Relaxed structures: Fd-3m CoAl2O4(110) on P31c Ge3N4(10-10)

1 cell of CoAl2O4(110) on 1 of Ge3N4(10-10), with [1-10] along [0001]; the film is strained by +4.0% and +1.7% in the plane and −1.2% along its normal. The learned potential PET-MAD placed the film on the substrate, for up to three pairs of terminations. DFT then relaxed up to 6 Å on each side of the interface, with the rest of the substrate held and the rest of the film rigid, and the same atoms of each slab alone.

The interface (28 Al, 14 Co, 36 Ge, 48 N and 56 O atoms), relaxed in r2SCAN+rVV10:
182
Lattice="5.9356 0 0 0 8.2073 0 0 0 56" pbc="T T F"
Ge 5.858 0.799 7.566
N 1.714 1.063 7.712
N 2.252 4.078 7.921
N 0.108 7.285 8.148
N 4.511 1.734 8.197
Ge 2.747 2.467 8.261
N 3.145 6.63 8.538
Ge 1.814 7.738 8.808
Ge 2.812 4.948 9.384
Ge 4.748 6.827 9.37
Ge 4.685 1.698 10.109
N 4.598 5.161 10.096
N 3.068 2.528 10.211
N 1.698 0.004 10.583
N 0.208 2.604 10.618
N 4.726 8.18 10.617
N 1.564 5.278 10.76
Ge 5.91 4.372 11.097
Ge 1.727 1.727 11.163
Ge 1.751 6.816 11.745
Ge 4.731 7.851 12.389
N 0.26 6.886 12.807
N 3.227 6.915 12.823
N 5.563 4.104 12.921
N 1.616 1.777 12.993
N 4.583 1.226 13.311
Ge 5.935 2.436 13.601
Ge 5.935 5.526 14.025
Ge 2.967 1.423 14.186
Ge 2.967 6.54 14.61
N 1.616 5.329 14.9
N 4.583 5.88 15.218
N 2.595 0 15.29
N 0.26 2.811 15.387
N 3.227 2.782 15.404
Ge 1.762 3.767 15.858
Ge 4.73 2.712 16.468
Ge 2.967 0.245 17.074
Ge 4.73 5.831 17.05
N 4.583 1.101 17.341
N 3.227 6.717 17.643
N 1.767 4.104 17.659
N 4.735 4.104 17.659
N 0.26 6.717 17.676
N 1.616 1.101 17.977
Ge 5.935 0.245 18.244
Ge 1.762 5.831 18.268
Ge 1.762 2.712 18.851
Ge 4.73 3.767 19.46
N 0.26 2.782 19.915
N 3.227 2.811 19.931
N 5.563 0 20.029
N 1.616 5.88 20.101
N 4.583 5.329 20.419
Ge 5.935 6.54 20.709
Ge 5.935 1.423 21.133
Ge 2.967 5.526 21.294
Ge 2.967 2.436 21.718
N 1.616 1.226 22.008
N 4.583 1.777 22.326
N 2.595 4.104 22.398
N 0.26 6.915 22.495
N 3.227 6.886 22.512
Ge 1.764 7.87 22.919
Ge 4.733 6.822 23.608
Ge 4.699 1.736 24.161
Ge 2.947 4.364 24.199
N 4.526 5.277 24.602
N 1.76 0.045 24.68
N 3.189 2.611 24.715
N 0.175 2.723 24.716
N 4.776 0.008 24.83
N 1.578 5.17 25.128
Ge 1.646 1.799 25.213
Ge 5.843 4.37 25.604
Ge 1.778 6.832 25.831
Ge 4.906 7.696 26.625
N 1.584 1.947 27.046
N 0.467 6.865 27.09
N 3.111 7.255 27.077
N 5.275 4.012 27.311
Ge 2.848 0.868 27.738
Ge 5.866 2.439 27.865
N 4.713 0.901 27.964
Al 1.735 6.672 28.591
O 1.851 4.842 28.758
O 1.891 0.267 29.061
O 0.197 2.78 29.736
Co 4.768 7.74 29.805
Al 0.452 4.675 29.933
O 3.382 2.831 30.01
Al 3.165 4.634 30.008
O 3.196 6.514 30.02
O 0.449 6.556 29.991
Co 1.823 1.778 30.234
O 4.834 4.542 30.995
Al 4.733 2.596 31.216
O 1.778 4.788 31.287
O 4.774 0.687 31.416
Al 1.822 6.736 31.359
O 1.803 0.43 31.585
Al 0.314 0.558 32.745
O 0.118 2.487 32.678
O 3.496 2.485 32.745
Co 4.792 5.714 32.67
Al 3.303 0.56 32.757
Co 1.81 3.532 32.788
O 0.5 6.846 32.762
O 3.13 6.841 32.766
O 1.815 0.471 33.981
O 4.782 0.667 33.982
Al 4.783 2.621 34.143
Al 1.815 6.725 34.144
O 4.783 4.575 34.306
O 1.814 4.77 34.306
Co 1.815 1.645 35.552
O 0.141 2.737 35.553
O 3.489 2.737 35.553
Al 0.331 4.673 35.553
Al 3.299 4.673 35.553
O 0.522 6.609 35.552
O 3.109 6.608 35.553
Co 4.783 7.701 35.553
O 4.783 4.575 36.799
O 1.814 4.771 36.8
Al 4.783 2.621 36.962
Al 1.815 6.724 36.962
O 1.815 0.471 37.125
O 4.782 0.667 37.124
Al 0.331 0.569 38.371
Al 3.299 0.569 38.371
O 0.141 2.504 38.371
O 3.49 2.506 38.371
Co 1.815 3.597 38.372
Co 4.783 5.748 38.371
O 0.522 6.841 38.372
O 3.108 6.841 38.371
O 1.815 0.471 39.618
O 4.782 0.667 39.619
Al 4.783 2.621 39.78
Al 1.815 6.725 39.781
O 4.783 4.575 39.944
O 1.814 4.77 39.943
Co 1.815 1.645 41.19
O 0.141 2.737 41.19
O 3.489 2.737 41.19
Al 0.331 4.673 41.19
Al 3.299 4.673 41.19
O 0.522 6.609 41.189
O 3.109 6.608 41.19
Co 4.783 7.701 41.19
O 4.783 4.575 42.436
O 1.814 4.771 42.438
Al 4.783 2.621 42.6
Al 1.815 6.724 42.599
O 1.815 0.471 42.762
O 4.782 0.667 42.762
Co 1.814 3.487 43.94
Al 0.344 0.607 44.01
Al 3.285 0.608 44.01
O 0.131 2.491 44
O 3.498 2.491 44
Co 4.783 5.702 44.019
O 0.484 6.853 43.972
O 3.144 6.854 43.972
O 1.815 0.421 45.265
O 4.783 0.689 45.296
Al 1.813 6.75 45.291
O 1.813 4.83 45.393
Al 4.783 2.567 45.62
O 4.783 4.609 45.744
Co 4.78 7.502 46.542
O 0.287 2.795 46.745
O 3.344 2.795 46.744
Al 0.499 4.559 46.663
Al 3.131 4.558 46.661
O 0.459 6.526 46.727
O 3.169 6.523 46.723
Co 1.816 1.56 47.152
Al 1.816 6.732 47.942
O 1.815 4.904 47.988
O 1.823 0.134 48.429

The strained slab of Fd-3m CoAl2O4(110) alone (28 Al, 14 Co and 56 O atoms), relaxed in r2SCAN+rVV10:
98
Lattice="5.9356 0 0 0 8.2073 0 0 0 33.6" pbc="T T F"
O 1.815 0.129 6.757
O 1.812 4.893 7.182
Al 1.813 6.717 7.228
Co 1.812 1.535 8.073
O 0.281 2.789 8.435
O 3.344 2.788 8.435
Al 0.495 4.549 8.508
Al 3.129 4.549 8.508
O 0.462 6.521 8.452
O 3.163 6.52 8.453
Co 4.779 7.541 8.562
O 4.78 4.601 9.431
Al 4.78 2.567 9.566
O 1.812 4.824 9.778
O 1.812 0.424 9.9
O 4.78 0.682 9.878
Al 1.812 6.744 9.871
Co 4.78 5.715 11.136
Al 0.339 0.603 11.165
Al 3.285 0.603 11.164
O 0.121 2.485 11.168
O 3.504 2.486 11.168
Co 1.812 3.488 11.237
O 0.492 6.859 11.199
O 3.133 6.859 11.199
O 1.813 0.472 12.409
O 4.78 0.668 12.411
Al 4.78 2.621 12.572
Al 1.813 6.725 12.572
O 4.78 4.575 12.735
O 1.812 4.771 12.734
Co 1.813 1.645 13.981
O 0.138 2.738 13.981
O 3.487 2.738 13.982
Al 0.329 4.673 13.981
Al 3.296 4.673 13.981
O 0.519 6.61 13.981
O 3.107 6.609 13.981
Co 4.78 7.701 13.982
O 4.78 4.575 15.228
O 1.812 4.772 15.229
Al 4.78 2.621 15.391
Al 1.813 6.725 15.39
O 1.813 0.472 15.553
O 4.779 0.667 15.553
Al 0.328 0.57 16.8
Al 3.296 0.569 16.8
O 0.139 2.505 16.8
O 3.487 2.506 16.799
Co 1.812 3.597 16.8
Co 4.781 5.749 16.799
O 0.519 6.841 16.8
O 3.106 6.841 16.8
O 1.813 0.472 18.046
O 4.78 0.668 18.047
Al 4.78 2.621 18.209
Al 1.813 6.725 18.209
O 4.78 4.575 18.372
O 1.812 4.771 18.372
Co 1.813 1.645 19.618
O 0.138 2.738 19.618
O 3.487 2.738 19.619
Al 0.329 4.673 19.619
Al 3.296 4.673 19.618
O 0.519 6.61 19.618
O 3.107 6.609 19.618
Co 4.78 7.701 19.619
O 4.78 4.575 20.865
O 1.812 4.772 20.866
Al 4.78 2.621 21.028
Al 1.813 6.725 21.027
O 1.813 0.472 21.19
O 4.779 0.667 21.19
Al 0.342 0.608 22.438
Al 3.283 0.608 22.439
O 0.129 2.491 22.429
O 3.495 2.492 22.428
Co 1.812 3.488 22.368
Co 4.78 5.703 22.448
O 0.481 6.854 22.4
O 3.141 6.854 22.4
O 1.812 0.422 23.693
O 4.78 0.69 23.725
Al 1.81 6.75 23.72
O 1.811 4.831 23.821
Al 4.78 2.567 24.048
O 4.781 4.61 24.173
Co 4.778 7.502 24.971
Al 0.496 4.559 25.092
Al 3.129 4.558 25.089
O 0.284 2.796 25.173
O 3.341 2.796 25.172
O 0.457 6.526 25.155
O 3.167 6.523 25.152
Co 1.814 1.561 25.58
O 1.812 4.904 26.416
Al 1.814 6.732 26.37
O 1.821 0.134 26.858
